Relaxed structures: P-3m1 MgI2(0001) on P42/mnm SnO2(100)

8 cells of MgI2(0001) on 8 of SnO2(100), with [1-540] along [01-3]; the film is strained by +4.4% and −2.5% in the plane and −0.3% along its normal. The learned potential PET-MAD placed the film on the substrate, for up to three pairs of terminations. DFT then relaxed up to 6 Å on each side of the interface, with the rest of the substrate held and the rest of the film rigid, and the same atoms of each slab alone.

The interface (48 I, 24 Mg, 128 O and 64 Sn atoms), relaxed in r2SCAN+rVV10:
264
Lattice="-9.6145 -4.7519 0 6.4097 -9.5039 0 0 0 51.84" pbc="T T F"
O -3.206 -12.531 6.556
O -0.001 -12.531 6.556
O -6.411 -7.779 6.556
O -3.206 -7.779 6.556
O -0.001 -7.779 6.556
O 3.204 -7.779 6.556
O -3.206 -3.027 6.556
O -0.001 -3.027 6.556
Sn -1.603 -11.935 7.59
Sn -4.808 -7.183 7.59
Sn -1.604 -7.183 7.59
Sn 1.601 -7.183 7.59
Sn 4.806 -7.183 7.59
Sn -4.808 -2.431 7.59
Sn -1.603 -2.431 7.59
Sn 1.601 -2.431 7.59
O -3.205 -10.831 8.45
O 0 -10.831 8.45
O 3.205 -10.831 8.45
O -6.41 -6.079 8.45
O -3.205 -6.079 8.45
O 0 -6.079 8.45
O 3.205 -6.079 8.45
O 0 -1.327 8.45
O -1.604 -13.283 9.107
O -4.809 -8.531 9.107
O -1.604 -8.531 9.107
O 1.601 -8.531 9.107
O 4.806 -8.531 9.107
O -4.809 -3.779 9.107
O -1.604 -3.779 9.107
O 1.601 -3.779 9.107
Sn -3.206 -14.251 9.992
Sn -6.411 -9.499 9.992
Sn -3.206 -9.499 9.992
Sn -0.001 -9.499 9.992
Sn 3.203 -9.499 9.992
Sn -6.411 -4.747 9.992
Sn -3.206 -4.747 9.992
Sn -0.001 -4.747 9.992
O -4.809 -10.434 10.9
O -1.604 -10.434 10.9
O 1.601 -10.434 10.9
O -8.013 -5.681 10.9
O -4.809 -5.681 10.9
O -1.604 -5.681 10.9
O 1.601 -5.682 10.9
O -1.604 -0.93 10.9
O -3.205 -12.805 11.451
O -6.41 -8.053 11.451
O -3.205 -8.053 11.451
O 0 -8.053 11.451
O 3.205 -8.053 11.451
O -6.41 -3.301 11.451
O -3.205 -3.301 11.451
O 0 -3.301 11.451
Sn -1.602 -11.88 12.364
Sn -4.807 -7.128 12.364
Sn -1.602 -7.128 12.364
Sn 1.602 -7.128 12.364
Sn 4.807 -7.128 12.364
Sn -4.807 -2.376 12.364
Sn -1.602 -2.376 12.364
Sn 1.602 -2.376 12.364
O -3.205 -10.956 13.288
O 0 -10.956 13.288
O 3.205 -10.956 13.288
O -6.41 -6.204 13.288
O -3.205 -6.204 13.288
O 0 -6.204 13.288
O 3.205 -6.204 13.288
O 0 -1.452 13.288
O -1.602 -13.332 13.817
O -4.807 -8.58 13.817
O -1.602 -8.58 13.817
O 1.602 -8.58 13.817
O 4.807 -8.58 13.817
O -4.807 -3.828 13.817
O -1.602 -3.828 13.817
O 1.602 -3.828 13.817
Sn -3.205 -9.504 14.74
Sn 0 -9.504 14.74
Sn 3.205 -9.504 14.74
Sn -6.41 -4.752 14.74
Sn -3.205 -4.752 14.74
Sn 0 -4.752 14.74
Sn 3.205 -4.752 14.74
Sn 0 0 14.74
O -4.807 -10.427 15.664
O -1.602 -10.427 15.664
O 1.602 -10.427 15.664
O -8.012 -5.676 15.664
O -4.807 -5.676 15.664
O -1.602 -5.676 15.664
O 1.602 -5.676 15.664
O -1.602 -0.924 15.664
O -3.205 -12.803 16.193
O -6.41 -8.052 16.193
O -3.205 -8.052 16.193
O 0 -8.052 16.193
O 3.205 -8.052 16.193
O -6.41 -3.3 16.193
O -3.205 -3.3 16.193
O 0 -3.3 16.193
Sn -1.602 -11.88 17.116
Sn -4.807 -7.128 17.116
Sn -1.602 -7.128 17.116
Sn 1.602 -7.128 17.116
Sn 4.807 -7.128 17.116
Sn -4.807 -2.376 17.116
Sn -1.602 -2.376 17.116
Sn 1.602 -2.376 17.116
O -3.205 -10.956 18.04
O 0 -10.956 18.04
O 3.205 -10.956 18.04
O -6.41 -6.204 18.04
O -3.205 -6.204 18.04
O 0 -6.204 18.04
O 3.205 -6.204 18.04
O 0 -1.452 18.04
O -1.602 -13.332 18.569
O -4.807 -8.58 18.569
O -1.602 -8.58 18.569
O 1.602 -8.58 18.569
O 4.807 -8.58 18.569
O -4.807 -3.828 18.569
O -1.602 -3.828 18.569
O 1.602 -3.828 18.569
Sn -3.205 -9.504 19.492
Sn 0 -9.504 19.492
Sn 3.205 -9.504 19.492
Sn -6.41 -4.752 19.492
Sn -3.205 -4.752 19.492
Sn 0 -4.752 19.492
Sn 3.205 -4.752 19.492
Sn 0 0 19.492
O -4.808 -10.432 20.403
O -1.603 -10.435 20.402
O 1.603 -10.434 20.401
O -8.012 -5.683 20.403
O -4.806 -5.682 20.404
O -1.602 -5.679 20.406
O 1.602 -5.678 20.404
O -1.603 -0.93 20.402
O -3.206 -12.819 20.96
O -6.407 -8.064 20.959
O -3.202 -8.063 20.963
O -0.001 -8.06 20.961
O 3.204 -8.059 20.957
O -6.411 -3.316 20.959
O -3.204 -3.312 20.956
O 0 -3.313 20.957
Sn -1.603 -11.88 21.862
Sn -8.011 -7.127 21.863
Sn -4.806 -7.125 21.865
Sn -1.602 -7.117 21.868
Sn 1.603 -7.115 21.863
Sn 4.805 -7.123 21.862
Sn -4.806 -2.375 21.859
Sn -1.603 -2.375 21.86
O -3.207 -10.899 22.732
O 0.004 -10.9 22.727
O 3.205 -10.903 22.743
O -6.408 -6.15 22.741
O -0.003 -1.399 22.734
O -3.206 -6.148 22.753
O 0.001 -6.146 22.755
O 3.207 -6.147 22.754
O -1.606 -13.198 23.422
O -4.805 -8.448 23.42
O -1.604 -8.436 23.422
O 1.607 -8.445 23.401
O 4.809 -8.448 23.413
O -4.808 -3.697 23.412
O -1.605 -3.697 23.412
O 1.605 -3.699 23.411
Sn 0.004 -9.558 24.237
Sn -3.201 -9.574 24.255
Sn 3.207 -9.559 24.255
Sn -6.417 -4.814 24.259
Sn -3.207 -4.807 24.269
Sn 0.003 -4.8 24.27
Sn 3.211 -4.807 24.277
Sn -0.007 -0.07 24.256
O -1.588 -10.234 25.234
O -4.794 -10.194 25.29
O 1.599 -10.164 25.277
O 4.801 -10.194 25.284
O -8.023 -5.479 25.255
O -4.817 -5.416 25.299
O -1.6 -5.414 25.302
O 1.606 -5.411 25.305
I -6.082 -8.604 28.243
I 4.733 -8.023 28.241
I -0.473 -2.703 28.215
I 0.707 -6.897 28.267
I -3.265 -5.678 28.338
I -7.251 -4.424 28.322
I 1.944 -11.051 28.35
I -2.081 -9.81 28.378
Mg -4.359 -10.414 29.949
Mg 2.457 -8.646 29.929
Mg 1.243 -4.474 29.865
Mg 0.052 -0.315 29.898
Mg -0.326 -11.614 30.03
Mg -1.544 -7.453 29.994
Mg -5.542 -6.252 29.963
Mg -2.74 -3.303 29.962
I -2.644 -12.22 31.615
I 4.217 -10.42 31.586
I 0.204 -9.23 31.646
I -3.848 -8.044 31.633
I -7.846 -6.863 31.56
I 2.973 -6.257 31.561
I -0.989 -5.065 31.6
I -5.009 -3.904 31.66
I 1.838 -11.018 35.138
I -2.168 -9.83 35.138
I -6.174 -8.642 35.138
I 4.642 -8.048 35.138
I 0.636 -6.86 35.138
I -3.37 -5.672 35.138
I -7.376 -4.484 35.138
I -0.566 -2.702 35.138
Mg -0.43 -11.618 36.793
Mg -4.436 -10.43 36.793
Mg 2.374 -8.648 36.793
Mg -1.632 -7.46 36.793
Mg -5.638 -6.272 36.793
Mg 1.173 -4.49 36.793
Mg -2.833 -3.302 36.793
Mg -0.029 -0.332 36.793
I -2.696 -12.216 38.448
I 4.114 -10.434 38.448
I 0.108 -9.246 38.448
I -3.898 -8.058 38.448
I -7.904 -6.87 38.448
I 2.912 -6.276 38.448
I -1.094 -5.088 38.448
I -5.1 -3.9 38.448
I 1.795 -11.016 41.965
I -2.211 -9.828 41.965
I -6.217 -8.64 41.965
I 4.6 -8.046 41.965
I 0.593 -6.858 41.965
I -3.413 -5.67 41.965
I -7.419 -4.482 41.965
I -0.608 -2.7 41.965
Mg -0.476 -11.616 43.614
Mg -4.482 -10.428 43.614
Mg 2.329 -8.646 43.614
Mg -1.677 -7.458 43.614
Mg -5.684 -6.27 43.614
Mg 1.127 -4.488 43.614
Mg -2.879 -3.3 43.614
Mg -0.075 -0.33 43.614
I -2.748 -12.216 45.255
I 4.063 -10.434 45.255
I 0.057 -9.246 45.255
I -3.949 -8.058 45.255
I -7.955 -6.87 45.255
I 2.861 -6.276 45.255
I -1.145 -5.088 45.255
I -5.151 -3.9 45.255

The strained slab of P-3m1 MgI2(0001) alone (48 I and 24 Mg atoms), relaxed in r2SCAN+rVV10:
72
Lattice="-9.6145 -4.7519 0 6.4097 -9.5039 0 0 0 30.24" pbc="T T F"
I 1.934 -10.999 6.661
I -2.073 -9.813 6.659
I -6.079 -8.627 6.658
I 4.736 -8.03 6.659
I 0.731 -6.841 6.66
I -3.276 -5.655 6.662
I -7.282 -4.467 6.66
I -0.472 -2.684 6.661
Mg -0.338 -11.598 8.306
Mg -4.344 -10.41 8.306
Mg 2.466 -8.626 8.307
Mg -1.539 -7.441 8.307
Mg -5.548 -6.255 8.307
Mg 1.265 -4.468 8.305
Mg -2.742 -3.282 8.307
Mg 0.062 -0.31 8.307
I -2.608 -12.197 9.956
I 4.201 -10.416 9.955
I 0.197 -9.23 9.957
I -3.81 -8.042 9.956
I -7.82 -6.853 9.957
I 3 -6.256 9.956
I -1.005 -5.07 9.954
I -5.013 -3.885 9.955
I 1.866 -11.008 13.466
I -2.141 -9.82 13.466
I -6.147 -8.632 13.466
I 4.67 -8.038 13.466
I 0.664 -6.85 13.466
I -3.342 -5.662 13.466
I -7.348 -4.474 13.466
I -0.538 -2.692 13.466
Mg -0.402 -11.608 15.121
Mg -4.408 -10.42 15.121
Mg 2.402 -8.638 15.121
Mg -1.604 -7.45 15.121
Mg -5.61 -6.262 15.121
Mg 1.2 -4.48 15.121
Mg -2.806 -3.292 15.121
Mg -0.001 -0.322 15.121
I -2.669 -12.206 16.776
I 4.142 -10.424 16.776
I 0.136 -9.236 16.776
I -3.87 -8.048 16.776
I -7.877 -6.86 16.776
I 2.94 -6.266 16.776
I -1.066 -5.078 16.776
I -5.072 -3.89 16.776
I 1.823 -11.006 20.293
I -2.183 -9.818 20.293
I -6.189 -8.63 20.293
I 4.627 -8.036 20.293
I 0.621 -6.848 20.293
I -3.385 -5.66 20.293
I -7.391 -4.472 20.293
I -0.581 -2.69 20.293
Mg -0.448 -11.606 21.942
Mg -4.454 -10.418 21.942
Mg 2.356 -8.636 21.942
Mg -1.65 -7.448 21.942
Mg -5.656 -6.26 21.942
Mg 1.155 -4.478 21.942
Mg -2.852 -3.29 21.942
Mg -0.047 -0.32 21.942
I -2.72 -12.206 23.582
I 4.091 -10.424 23.582
I 0.085 -9.236 23.582
I -3.922 -8.048 23.582
I -7.928 -6.86 23.582
I 2.889 -6.266 23.582
I -1.117 -5.078 23.582
I -5.123 -3.89 23.582
